Relaxed structures from a DFT study of S on Ge's site next to interstitial O in Ge (Fd-3m); at the measured lattice

They can include metastable forms, forms that only their symmetry keeps from distorting, and reference structures, such as a clean host or a free molecule. Many lattices were held, and may come from another functional. Learned potentials proposed many of the starting structures, and made any amorphous part.

A supercell with the defect (215 Ge, 1 O and 1 S atoms, charge +2), relaxed in r2SCAN:
217
Lattice="-16.9712 0.0001 0 -0.0001 16.9732 0 0 0 -16.9735" pbc="T T T"
Ge -16.26 0.736 -16.257
Ge -4.952 0.704 -16.268
Ge -13.428 3.545 -16.257
Ge -7.772 3.537 -16.262
Ge -2.124 3.536 -16.26
Ge -16.269 6.345 -16.264
Ge -10.605 6.358 -16.267
Ge -4.961 6.351 -16.272
Ge -13.436 9.169 -16.282
Ge -7.776 9.188 -16.26
Ge -10.578 12.026 -16.257
Ge -4.967 12.014 -16.263
Ge -2.143 14.847 -16.282
Ge -7.766 14.855 -16.257
Ge -10.58 0.731 -16.249
Ge -2.152 9.16 -16.239
Ge -13.307 14.978 -16.183
Ge -16.021 12.266 -16.022
Ge -6.352 2.129 -14.853
Ge -9.18 4.958 -14.853
Ge -3.528 4.962 -14.853
Ge -12.02 7.764 -14.853
Ge -6.348 7.784 -14.852
Ge -0.692 7.774 -14.851
Ge -3.538 10.621 -14.85
Ge -3.547 16.262 -14.853
Ge -12.009 2.137 -14.846
Ge -0.71 2.133 -14.838
Ge -14.85 4.946 -14.842
Ge -14.733 10.596 -14.787
Ge -9.18 10.603 -14.84
Ge -11.983 13.418 -14.821
Ge -6.365 13.433 -14.842
Ge -0.716 13.554 -14.783
Ge -14.867 16.304 -14.822
Ge -9.174 16.275 -14.847
Ge -13.412 0.724 -13.421
Ge -7.764 0.715 -13.431
Ge -2.126 0.702 -13.441
Ge -16.262 3.536 -13.421
Ge -10.595 3.547 -13.431
Ge -4.941 3.542 -13.44
Ge -13.437 6.361 -13.432
Ge -7.768 6.37 -13.44
Ge -2.113 6.369 -13.427
Ge -16.272 9.212 -13.435
Ge -10.609 9.187 -13.441
Ge -4.941 9.197 -13.427
Ge -13.386 12.037 -13.364
Ge -7.775 12.02 -13.422
Ge -2.102 12.015 -13.435
Ge -4.95 14.846 -13.432
Ge -16.248 14.902 -13.363
Ge -10.588 14.873 -13.421
Ge -14.845 2.131 -12.007
Ge -9.181 2.13 -12.021
Ge -3.535 2.121 -12.03
Ge -6.361 4.949 -12.032
Ge -12.012 4.959 -12.018
Ge -0.705 4.95 -12.014
Ge -14.84 7.791 -12.028
Ge -9.19 7.777 -12.031
Ge -3.532 7.778 -12.019
Ge -11.985 10.599 -11.988
Ge -6.36 10.606 -12.014
Ge -0.701 10.614 -12.005
Ge -14.843 13.445 -11.99
Ge -9.181 13.44 -12.01
Ge -3.522 13.445 -12.027
Ge -12.013 16.272 -12.006
Ge -6.352 16.271 -12.018
Ge -0.716 16.301 -11.987
Ge -16.257 0.716 -10.589
Ge -10.595 0.715 -10.601
Ge -4.941 0.709 -10.605
Ge -13.427 3.547 -10.599
Ge -7.77 3.539 -10.607
Ge -2.121 3.524 -10.61
Ge -16.26 6.369 -10.61
Ge -10.6 6.369 -10.605
Ge -4.954 6.356 -10.616
Ge -13.432 9.193 -10.596
Ge -7.786 9.19 -10.61
Ge -2.123 9.187 -10.601
Ge -16.261 12.022 -10.587
Ge -10.596 12.028 -10.591
Ge -4.942 12.021 -10.609
Ge -13.427 14.858 -10.587
Ge -7.764 14.856 -10.6
Ge -2.118 14.851 -10.595
Ge -12.01 2.132 -9.19
Ge -6.358 2.122 -9.198
Ge -0.708 2.116 -9.19
Ge -3.54 4.94 -9.207
Ge -14.844 4.961 -9.184
Ge -9.188 4.951 -9.198
Ge -12.017 7.777 -9.189
Ge -6.371 7.771 -9.207
Ge -0.705 7.772 -9.195
Ge -14.845 10.603 -9.182
Ge -9.196 10.604 -9.192
Ge -3.539 10.605 -9.196
Ge -12.012 13.44 -9.18
Ge -6.351 13.438 -9.185
Ge -0.708 13.437 -9.181
Ge -14.844 16.272 -9.18
Ge -9.178 16.272 -9.191
Ge -3.533 16.267 -9.19
Ge -13.425 0.714 -7.776
Ge -7.768 0.71 -7.777
Ge -2.119 0.697 -7.771
Ge -16.261 3.516 -7.787
Ge -10.599 3.543 -7.777
Ge -4.949 3.528 -7.783
Ge -2.13 6.349 -7.796
Ge -13.433 6.376 -7.766
Ge -7.781 6.36 -7.783
Ge -16.267 9.184 -7.778
Ge -10.612 9.191 -7.771
Ge -4.964 9.184 -7.796
Ge -13.433 12.02 -7.774
Ge -7.8 12.024 -7.787
Ge -2.129 12.016 -7.778
Ge -16.262 14.849 -7.774
Ge -10.597 14.859 -7.776
Ge -4.937 14.852 -7.768
Ge -14.838 2.115 -6.357
Ge -9.183 2.126 -6.37
Ge -3.539 2.11 -6.369
Ge -6.369 4.94 -6.375
Ge -0.717 4.917 -6.402
Ge -12.019 4.954 -6.367
Ge -14.854 7.789 -6.351
Ge -9.199 7.77 -6.369
Ge -3.554 7.759 -6.393
Ge -12.029 10.607 -6.357
Ge -6.398 10.598 -6.403
Ge -0.72 10.593 -6.375
Ge -14.854 13.429 -6.367
Ge -9.198 13.447 -6.354
Ge -3.525 13.432 -6.353
Ge -12.008 16.277 -6.369
Ge -6.357 16.265 -6.367
Ge -0.703 16.253 -6.357
Ge -10.598 0.712 -4.953
Ge -13.429 3.537 -4.951
Ge -2.129 3.525 -4.959
Ge -16.266 6.308 -5.006
Ge -4.961 6.351 -4.958
Ge -7.785 9.182 -4.96
Ge -2.146 9.166 -4.985
Ge -16.277 12.009 -4.965
Ge -5.006 12.02 -5.007
Ge -13.434 14.852 -4.973
Ge -16.274 0.698 -4.942
Ge -4.948 0.697 -4.948
Ge -7.778 3.532 -4.949
Ge -10.613 6.363 -4.948
Ge -13.437 9.209 -4.921
Ge -10.614 12.01 -4.941
Ge -2.104 14.848 -4.922
Ge -7.774 14.855 -4.95
Ge -0.743 7.68 -3.633
Ge -3.635 10.568 -3.637
Ge -12.009 2.129 -3.545
Ge -6.364 2.113 -3.54
Ge -0.703 2.128 -3.539
Ge -14.85 4.946 -3.547
Ge -9.198 4.946 -3.54
Ge -3.548 4.934 -3.543
Ge -12.029 7.776 -3.529
Ge -6.378 7.763 -3.542
Ge -14.925 10.596 -3.508
Ge -9.183 10.609 -3.54
Ge -6.366 13.434 -3.546
Ge -0.72 13.361 -3.508
Ge -12.021 13.473 -3.536
Ge -14.812 16.266 -3.535
Ge -9.182 16.276 -3.544
Ge -3.536 16.256 -3.528
Ge -16.309 9.042 -2.218
Ge -2.274 11.972 -2.222
Ge -13.431 0.732 -2.12
Ge -7.776 0.706 -2.118
Ge -2.113 0.702 -2.135
Ge -16.264 3.54 -2.124
Ge -10.604 3.534 -2.118
Ge -4.951 3.517 -2.123
Ge -2.138 6.343 -2.131
Ge -13.44 6.354 -2.12
Ge -7.796 6.36 -2.122
Ge -10.611 9.201 -2.136
Ge -4.97 9.175 -2.132
Ge -13.4 11.985 -2.143
Ge -7.772 12.019 -2.124
Ge -4.956 14.842 -2.12
Ge -16.301 14.886 -2.144
Ge -10.581 14.854 -2.12
Ge -0.94 10.375 -0.995
Ge -14.844 2.141 -0.704
Ge -9.178 2.132 -0.709
Ge -3.526 2.112 -0.7
Ge -12.016 4.949 -0.71
Ge -6.37 4.941 -0.716
Ge -0.716 4.944 -0.713
Ge -14.869 7.759 -0.714
Ge -9.201 7.788 -0.701
Ge -3.552 7.762 -0.716
Ge -12.007 10.61 -0.668
Ge -6.368 10.596 -0.712
Ge -9.172 13.441 -0.704
Ge -3.553 13.413 -0.714
Ge -11.965 16.32 -0.742
Ge -6.361 16.266 -0.71
Ge -0.704 16.279 -0.667
O -16.68 11.626 -0.552
S -14.684 13.601 -0.611
